Relaxed structures: Cmcm ScGe(001) on C2/c Al2Ge2O7(100)

4 cells of ScGe(001) on 1 of Al2Ge2O7(100), with [100] along [010]; the film is strained by −3.6% and −3.6% in the plane and +2.9% along its normal. The learned potential PET-MAD placed the film on the substrate, for up to three pairs of terminations. DFT then relaxed up to 6 Å on each side of the interface, with the rest of the substrate held and the rest of the film rigid, and the same atoms of each slab alone.

The interface (24 Al, 52 Ge, 84 O and 28 Sc atoms), relaxed in r2SCAN+rVV10:
188
Lattice="7.7249 0 0 0 9.7034 0 0 0 48" pbc="T T F"
O 5.543 0.933 7.032
O 3.325 2.94 6.952
O 2.178 5.785 7.035
O 4.401 7.789 6.953
Al 4.298 1.856 7.845
Ge 2.691 4.302 7.767
Al 3.426 6.706 7.847
Ge 5.03 9.153 7.766
O 3.518 0.296 8.438
O 4.203 5.147 8.441
O 1.554 3.769 8.992
O 6.169 8.629 8.992
O 4.473 2.219 9.623
O 3.253 7.072 9.624
Al 3.287 0.669 10.196
Al 4.438 5.521 10.197
O 7.193 1.774 10.374
O 5.97 4.431 10.418
O 0.532 6.625 10.371
O 1.756 9.282 10.416
Ge 5.795 2.696 10.709
Ge 1.964 3.609 10.686
Ge 1.93 7.547 10.708
Ge 5.761 8.462 10.686
O 2.126 1.864 10.956
O 5.6 6.717 10.954
O 3.29 4.601 11.124
O 4.436 9.453 11.124
Al 0.595 0.73 11.196
Al 7.132 5.582 11.196
O 0.609 4.174 11.664
O 7.117 9.025 11.664
O 5.168 2.525 12.327
O 2.555 7.378 12.327
O 0.629 0.855 13.007
O 7.096 5.707 13.007
Al 0.591 4.33 13.486
Al 7.134 9.182 13.486
O 3.336 0.558 13.729
O 2.106 3.191 13.724
O 4.389 5.409 13.729
O 5.619 8.042 13.724
Ge 5.785 2.362 13.953
Ge 1.94 7.213 13.953
Ge 1.922 1.458 14.052
Ge 5.803 6.31 14.052
O 5.969 0.629 14.281
O 7.198 3.262 14.276
O 1.756 5.481 14.281
O 0.527 8.114 14.276
Al 3.271 4.342 14.52
Al 4.454 9.193 14.52
O 4.492 2.965 14.998
O 3.233 7.816 14.998
O 1.285 1.291 15.668
O 6.44 6.142 15.668
O 3.233 4.468 16.337
O 4.492 9.32 16.337
Al 4.454 3.091 16.815
Al 3.271 7.943 16.815
O 5.969 1.952 17.054
O 0.527 4.171 17.059
O 1.756 6.804 17.054
O 7.198 9.022 17.059
Ge 1.922 1.123 17.283
Ge 5.803 5.975 17.283
Ge 5.785 0.219 17.382
Ge 1.94 5.071 17.382
O 3.336 2.024 17.606
O 5.619 4.242 17.611
O 4.389 6.875 17.606
O 2.106 9.094 17.611
Al 7.134 3.103 17.849
Al 0.591 7.955 17.849
O 0.629 1.726 18.328
O 7.096 6.578 18.328
O 5.147 0.052 18.997
O 2.578 4.904 18.997
O 7.096 3.229 19.667
O 0.629 8.081 19.667
Al 0.591 1.853 20.145
Al 7.134 6.704 20.145
O 2.106 0.713 20.384
O 4.389 2.932 20.389
O 5.619 5.565 20.384
O 3.336 7.783 20.389
Ge 1.94 4.736 20.613
Ge 5.785 9.588 20.613
Ge 5.803 3.832 20.711
Ge 1.922 8.684 20.711
O 7.198 0.785 20.936
O 1.756 3.004 20.94
O 0.527 5.636 20.936
O 5.969 7.855 20.94
Al 3.271 1.864 21.179
Al 4.454 6.716 21.179
O 4.501 0.475 21.669
O 3.225 5.327 21.669
O 6.45 3.66 22.317
O 1.276 8.512 22.317
O 3.251 2.007 22.997
O 4.477 6.858 22.997
Al 4.467 0.618 23.485
Al 3.261 5.47 23.485
O 0.612 1.645 23.898
Ge 5.796 3.509 23.916
O 1.785 4.313 23.856
O 7.116 6.496 23.897
Ge 1.932 8.36 23.915
O 5.944 9.165 23.856
Ge 2.028 2.568 24.154
Ge 5.7 7.42 24.154
O 5.628 1.785 24.262
O 4.423 4.445 24.283
O 2.101 6.637 24.261
O 3.305 9.296 24.282
Al 7.099 0.676 24.65
Al 0.63 5.528 24.649
O 7.107 3.995 24.979
O 0.621 8.846 24.979
O 2.83 2.364 25.698
O 4.901 7.215 25.699
O 7.017 0.672 26.464
O 0.716 5.524 26.463
Al 7.427 4.076 26.679
Al 0.305 8.927 26.679
Ge 2.714 3.312 27.22
Ge 5.019 8.162 27.221
O 0.833 2.911 27.338
O 6.9 7.761 27.338
O 6.286 4.745 27.8
O 1.449 9.596 27.798
Sc 0.04 1.336 28.312
Sc 7.696 6.188 28.313
Sc 4.753 4.458 29.049
Sc 2.985 9.311 29.046
Ge 4.855 1.718 29.135
Ge 2.888 6.57 29.133
Ge 0.997 4.189 30.113
Ge 6.746 9.04 30.115
Ge 1.077 0.338 31.083
Ge 6.666 5.19 31.083
Sc 2.89 2.42 31.184
Sc 4.853 7.271 31.184
Ge 4.712 0.26 31.255
Sc 6.726 2.411 31.279
Ge 3.03 5.112 31.256
Sc 1.017 7.263 31.278
Ge 0.984 1.937 33.174
Ge 4.827 1.959 33.178
Sc 0.958 4.595 33.154
Sc 4.855 4.588 33.175
Ge 2.916 6.811 33.179
Ge 6.759 6.789 33.173
Sc 2.888 9.44 33.176
Sc 6.785 9.446 33.154
Ge 0.974 0.194 35.092
Ge 4.837 0.194 35.092
Sc 2.906 2.386 35.093
Sc 6.769 2.386 35.093
Ge 2.906 5.045 35.092
Ge 6.768 5.045 35.092
Sc 0.975 7.238 35.093
Sc 4.837 7.238 35.093
Ge 0.976 1.897 36.998
Ge 4.838 1.897 36.998
Sc 0.977 4.549 36.999
Sc 4.839 4.549 36.999
Ge 2.907 6.749 36.998
Ge 6.769 6.749 36.998
Sc 2.908 9.401 36.999
Sc 6.77 9.401 36.999
Ge 0.976 0.16 38.948
Ge 4.839 0.16 38.948
Ge 2.907 5.012 38.948
Ge 6.77 5.012 38.948
Sc 2.908 2.329 38.953
Sc 6.77 2.329 38.953
Sc 0.976 7.18 38.953
Sc 4.839 7.18 38.953
Sc 0.978 4.516 40.821
Sc 4.841 4.516 40.821
Sc 2.91 9.368 40.821
Sc 6.772 9.368 40.821
Ge 0.978 1.663 40.968
Ge 4.84 1.663 40.968
Ge 2.909 6.514 40.968
Ge 6.771 6.514 40.968

The slab of C2/c Al2Ge2O7(100) alone (24 Al, 24 Ge and 84 O atoms), relaxed in r2SCAN+rVV10:
132
Lattice="7.7249 0 0 0 9.7034 0 0 0 34.56" pbc="T T F"
O 3.325 2.94 6.9
O 4.401 7.789 6.901
O 5.543 0.933 6.981
O 2.178 5.785 6.984
Ge 2.691 4.302 7.716
Ge 5.03 9.153 7.714
Al 4.298 1.856 7.793
Al 3.426 6.706 7.795
O 3.518 0.296 8.387
O 4.203 5.147 8.39
O 1.554 3.769 8.941
O 6.169 8.629 8.941
O 4.473 2.219 9.572
O 3.253 7.072 9.573
Al 3.287 0.669 10.144
Al 4.438 5.521 10.146
O 7.193 1.774 10.322
O 0.532 6.625 10.319
O 5.97 4.431 10.366
O 1.756 9.282 10.365
Ge 1.964 3.609 10.634
Ge 5.761 8.462 10.634
Ge 5.795 2.696 10.657
Ge 1.93 7.547 10.657
O 2.126 1.864 10.904
O 5.6 6.717 10.902
Al 0.595 0.73 11.144
O 3.29 4.601 11.072
Al 7.132 5.582 11.145
O 4.436 9.453 11.073
O 0.609 4.174 11.612
O 7.117 9.025 11.613
O 5.168 2.525 12.276
O 2.555 7.378 12.276
O 0.629 0.855 12.956
O 7.096 5.707 12.956
Al 0.591 4.33 13.434
Al 7.134 9.182 13.434
O 3.336 0.558 13.678
O 2.106 3.191 13.673
O 4.389 5.409 13.678
O 5.619 8.042 13.673
Ge 5.785 2.362 13.902
Ge 1.94 7.213 13.902
Ge 1.922 1.458 14
Ge 5.803 6.31 14
O 5.969 0.629 14.229
O 7.198 3.262 14.225
O 1.756 5.481 14.229
O 0.527 8.114 14.225
Al 3.271 4.342 14.468
Al 4.454 9.193 14.468
O 4.492 2.965 14.946
O 3.233 7.816 14.946
O 1.285 1.291 15.616
O 6.44 6.142 15.616
O 3.233 4.468 16.285
O 4.492 9.32 16.285
Al 4.454 3.091 16.764
Al 3.271 7.943 16.764
O 5.969 1.952 17.003
O 0.527 4.171 17.007
O 1.756 6.804 17.003
O 7.198 9.022 17.007
Ge 1.922 1.123 17.232
Ge 5.803 5.975 17.232
Ge 5.785 0.219 17.33
Ge 1.94 5.071 17.33
O 3.336 2.024 17.554
O 5.619 4.242 17.559
O 4.389 6.875 17.554
O 2.106 9.094 17.559
Al 7.134 3.103 17.798
Al 0.591 7.955 17.798
O 0.629 1.726 18.276
O 7.096 6.578 18.276
O 5.147 0.052 18.946
O 2.578 4.904 18.946
O 7.096 3.229 19.615
O 0.629 8.081 19.615
Al 0.591 1.853 20.093
Al 7.134 6.704 20.093
O 2.106 0.713 20.332
O 4.389 2.932 20.337
O 5.619 5.565 20.332
O 3.336 7.783 20.337
Ge 1.94 4.736 20.561
Ge 5.785 9.588 20.561
Ge 5.803 3.832 20.66
Ge 1.922 8.684 20.66
O 7.198 0.785 20.884
O 1.756 3.004 20.889
O 0.527 5.636 20.884
O 5.969 7.855 20.889
Al 3.271 1.864 21.128
Al 4.454 6.716 21.128
O 4.485 0.476 21.602
O 3.24 5.328 21.602
O 6.421 3.667 22.285
O 1.305 8.519 22.285
O 3.253 2.017 22.946
O 4.473 6.868 22.946
Al 4.454 0.609 23.416
Al 3.272 5.46 23.416
O 0.566 1.592 23.478
O 7.16 6.443 23.479
O 1.734 4.327 23.649
O 5.992 9.178 23.648
Ge 1.891 2.581 23.918
Ge 5.795 3.496 23.905
Ge 5.835 7.432 23.918
Ge 1.93 8.347 23.905
O 5.617 1.761 24.193
O 4.398 4.417 24.238
O 2.109 6.612 24.193
O 3.328 9.269 24.238
Al 7.151 0.669 24.412
Al 0.575 5.521 24.412
O 7.12 3.973 24.988
O 0.606 8.825 24.988
O 2.308 2.417 25.606
O 5.417 7.268 25.607
O 7.389 1.062 26.161
O 0.337 5.913 26.161
Ge 1.178 1.905 26.848
Al 7.292 4.356 26.769
Ge 6.547 6.756 26.848
Al 0.433 9.208 26.769
O 1.689 0.417 27.571
O 6.037 5.268 27.571
O 0.546 3.27 27.654
O 7.18 8.122 27.654

The strained slab of Cmcm ScGe(001) alone (28 Ge and 28 Sc atoms), relaxed in r2SCAN+rVV10:
56
Lattice="7.7249 0 0 0 9.7034 0 0 0 25.6" pbc="T T F"
Ge 0.99 1.65 6.907
Ge 4.853 1.65 6.907
Ge 2.921 6.502 6.907
Ge 6.784 6.502 6.907
Sc 0.99 4.499 7.058
Sc 4.853 4.499 7.058
Sc 2.922 9.351 7.058
Sc 6.784 9.351 7.058
Ge 0.99 0.178 8.918
Ge 4.853 0.178 8.918
Sc 2.921 2.338 8.92
Sc 6.784 2.338 8.92
Ge 2.922 5.03 8.918
Ge 6.784 5.03 8.918
Sc 0.99 7.189 8.92
Sc 4.853 7.189 8.92
Ge 0.99 1.935 10.877
Ge 4.853 1.935 10.877
Sc 0.99 4.573 10.878
Sc 4.852 4.573 10.878
Ge 2.921 6.787 10.877
Ge 6.784 6.787 10.877
Sc 2.921 9.425 10.878
Sc 6.784 9.425 10.878
Ge 0.99 0.185 12.802
Ge 4.852 0.185 12.802
Sc 2.921 2.378 12.802
Sc 6.784 2.378 12.802
Ge 2.921 5.037 12.802
Ge 6.783 5.037 12.802
Sc 0.99 7.23 12.802
Sc 4.853 7.23 12.802
Ge 0.991 1.889 14.707
Ge 4.854 1.889 14.707
Sc 0.992 4.541 14.708
Sc 4.854 4.541 14.708
Ge 2.922 6.741 14.707
Ge 6.785 6.741 14.707
Sc 2.923 9.393 14.708
Sc 6.786 9.393 14.708
Ge 0.992 0.152 16.657
Ge 4.854 0.152 16.657
Sc 2.923 2.32 16.662
Sc 6.785 2.32 16.662
Ge 2.923 5.004 16.657
Ge 6.785 5.004 16.657
Sc 0.992 7.172 16.662
Sc 4.854 7.172 16.662
Sc 0.994 4.508 18.531
Sc 4.856 4.508 18.531
Sc 2.925 9.36 18.531
Sc 6.787 9.36 18.531
Ge 0.993 1.655 18.677
Ge 4.855 1.655 18.677
Ge 2.924 6.506 18.677
Ge 6.787 6.506 18.677
